Relaxed surfaces of Zr3NiO (Cmcm)

Miller indices refer to the conventional cell with roughly a = 3.3 Å, b = 10.9 Å, c = 8.8 Å. A slab's termination, or an adsorbate's site, needn't be the most stable one. Unless it was free, the lattice is the bulk crystal's, which may come from another functional.

A (010) slab (6 Ni, 6 O and 18 Zr atoms), relaxed in r2SCAN with the first 13 atoms held:
30
Lattice="3.3337 0 0 0 8.7908 0 0 0 30.6977" pbc="T T F"
Zr 1.667 2.198 12.253
O 1.667 0 12.972
O 1.667 4.395 12.972
Zr 1.667 6.593 13.692
Zr 0 0.523 14.451
Zr 0 3.872 14.451
Ni 1.667 2.198 15.645
Ni 0 6.593 15.772
Zr 1.667 4.918 16.966
Zr 1.667 8.268 16.966
Zr 0 2.198 17.725
O 0 0 18.445
O 0 4.395 18.445
O 0 4.591 7.816
O 0 8.595 7.816
Zr 0 6.593 8.402
Zr 1.667 0.558 8.843
Zr 1.667 3.837 8.843
Ni 0 2.198 10.199
Ni 1.667 6.593 10.28
Zr 0 4.911 11.526
Zr 0 8.275 11.526
Zr 0 6.593 19.192
Zr 1.667 0.476 19.962
Zr 1.667 3.919 19.962
Ni 0 2.198 20.994
Ni 1.667 6.593 21.353
Zr 0 4.91 22.426
Zr 0 8.277 22.426
Zr 1.667 2.198 22.889

A (010) slab (12 Ni, 12 O and 36 Zr atoms), relaxed in r2SCAN:
60
Lattice="6.6674 0 0 0 8.7908 0 0 0 31.4173" pbc="T T F"
O 0.034 4.542 7.77
O 0.034 8.644 7.77
Zr 0.052 6.593 8.137
Zr 3.356 6.593 8.794
Zr 5.054 0.504 8.885
Zr 5.054 3.891 8.885
Zr 1.633 0.547 8.953
Zr 1.633 3.848 8.953
Ni 3.419 2.198 10.036
Ni 6.569 2.198 10.133
Ni 1.41 6.593 10.317
Ni 5.28 6.593 10.3
Zr 3.327 4.931 11.448
Zr 3.327 8.255 11.448
Zr 0.018 4.84 11.546
Zr 0.018 8.347 11.546
Zr 1.71 2.198 12.181
Zr 4.965 2.198 12.26
O 1.683 0 12.992
O 4.993 0.004 12.98
O 1.683 4.396 12.992
O 4.993 4.392 12.98
Zr 5.026 6.593 13.642
Zr 1.652 6.593 13.706
Zr 3.332 0.518 14.417
Zr 3.332 3.878 14.417
Zr 0.011 0.559 14.465
Zr 0.011 3.837 14.465
Ni 1.736 2.198 15.67
Ni 4.926 2.198 15.674
Ni 3.408 6.593 15.743
Ni 6.598 6.593 15.748
Zr 5.002 4.913 17.001
Zr 1.655 4.954 16.952
Zr 1.655 8.232 16.952
Zr 5.002 8.273 17.001
Zr 0.015 2.198 17.711
Zr 3.308 2.198 17.775
O 6.652 0 18.425
O 3.342 4.399 18.438
O 6.652 4.395 18.425
O 3.342 8.787 18.438
Zr 3.37 6.593 19.157
Zr 6.624 6.593 19.236
Zr 1.649 0.444 19.872
Zr 1.649 3.951 19.872
Zr 5.007 0.535 19.969
Zr 5.007 3.86 19.969
Ni 0.257 2.198 21.1
Ni 3.054 2.198 21.118
Ni 1.765 6.593 21.285
Ni 4.915 6.593 21.381
Zr 0.033 4.943 22.464
Zr 3.28 4.9 22.532
Zr 0.033 8.244 22.464
Zr 3.28 8.287 22.532
Zr 4.978 2.198 22.623
Zr 1.615 2.198 23.28
O 1.632 0.147 23.647
O 1.632 4.249 23.647

A (001) slab (8 Ni, 8 O and 24 Zr atoms), relaxed in r2SCAN:
40
Lattice="3.3337 0 0 0 10.9449 0 0 0 32.5817" pbc="T T F"
O 0 10.464 7.75
Zr 1.667 9.348 8.188
Zr 0 3.873 8.265
Zr 0 0.664 9.618
Ni 1.667 2.782 9.698
Zr 1.667 6.128 9.677
Ni 0 8.115 9.86
Zr 0 4.02 11.428
Zr 1.667 9.514 11.364
O 0 0.029 11.85
O 1.667 5.484 11.892
Zr 1.667 1.489 12.398
Zr 0 6.961 12.442
Ni 0 2.673 14.099
Zr 1.667 4.75 14.107
Ni 1.667 8.155 14.093
Zr 0 10.237 14.082
Zr 1.667 1.485 15.759
Zr 0 6.95 15.78
O 0 -0.001 16.28
O 1.667 5.473 16.302
Zr 0 3.987 16.823
Zr 1.667 9.467 16.801
Zr 0 0.723 18.475
Ni 1.667 2.8 18.483
Zr 1.667 6.18 18.499
Ni 0 8.262 18.489
Zr 1.667 9.457 20.139
Zr 0 3.983 20.184
O 1.667 5.444 20.732
O 0 10.933 20.69
Zr 1.667 1.452 21.154
Zr 0 6.903 21.218
Ni 1.667 8.303 22.722
Ni 0 2.691 22.884
Zr 0 10.29 22.905
Zr 1.667 4.809 22.964
Zr 1.667 1.6 24.316
Zr 0 7.069 24.394
O 1.667 5.953 24.832

A (130) slab (10 Ni, 10 O and 30 Zr atoms), relaxed in r2SCAN:
50
Lattice="7.413 0 0 0 8.7908 0 0 0 26.1602" pbc="T T F"
Ni 1.982 6.593 7.765
Zr 4.608 6.593 7.851
Zr 7.347 4.9 7.986
Zr 7.347 8.286 7.986
O 5.15 4.411 8.062
O 5.15 8.776 8.062
Zr 2.983 0.55 8.466
Zr 2.983 3.845 8.466
Ni 0.981 2.198 8.684
Zr 5.682 2.198 8.752
Ni 7.257 6.593 9.811
Zr 2.459 6.593 10.154
Zr 5.165 4.931 10.414
Zr 5.165 8.255 10.414
O 2.913 0.029 10.621
O 2.913 4.367 10.621
Zr 0.659 0.54 10.831
Zr 0.659 3.855 10.831
Zr 3.473 2.198 11.086
Ni 6.098 2.198 11.343
Ni 4.828 6.593 12.492
Zr 0.11 6.593 12.554
Zr 2.862 4.898 12.844
Zr 2.862 8.288 12.844
O 0.667 0 13.08
O 0.667 4.395 13.08
Zr 5.885 0.503 13.316
Zr 5.885 3.893 13.316
Zr 1.223 2.198 13.607
Ni 3.919 2.198 13.668
Ni 2.648 6.593 14.817
Zr 5.274 6.593 15.074
Zr 0.674 4.935 15.329
Zr 0.674 8.251 15.329
O 5.833 4.424 15.539
O 5.833 8.762 15.539
Zr 3.581 0.536 15.746
Zr 3.581 3.86 15.746
Zr 6.287 2.198 16.006
Ni 1.489 2.198 16.35
Zr 3.064 6.593 17.408
Ni 0.353 6.593 17.476
Zr 5.763 4.946 17.695
Zr 5.763 8.241 17.695
O 3.597 0.015 18.099
O 3.597 4.38 18.099
Zr 1.399 0.505 18.174
Zr 1.399 3.89 18.174
Zr 4.138 2.198 18.309
Ni 6.764 2.198 18.395

A (011) slab (6 Ni, 6 O and 18 Zr atoms), relaxed in r2SCAN with the first 12 atoms held:
30
Lattice="3.3337 0 0 0 14.0381 0 0 0 25.21" pbc="T T F"
Zr 0 0.689 10.856
Zr 1.667 3.451 10.927
Zr 1.667 7.053 11.672
Ni 0 11.993 12.15
O 1.667 1.514 12.19
Ni 0 5.073 12.23
O 0 8.533 12.19
Zr 1.667 10.013 12.708
Zr 0 2.339 13.523
Zr 1.667 13.615 13.453
Zr 1.667 4.956 14.283
Zr 0 7.718 14.354
Zr 0 13.192 7.792
Zr 0 2.697 8.338
Ni 1.667 0.74 8.74
O 1.667 4.194 8.674
O 0 11.366 8.876
Ni 1.667 7.686 9.126
Zr 0 5.648 9.283
Zr 0 9.465 9.96
Zr 1.667 12.118 10.185
Zr 0 11.393 15.14
Ni 1.667 2.201 15.621
O 0 5.785 15.591
Ni 1.667 9.306 15.645
O 1.667 12.863 15.642
Zr 0 0.295 16.053
Zr 0 3.816 16.703
Zr 1.667 6.573 16.938
Zr 0 9.101 17.456
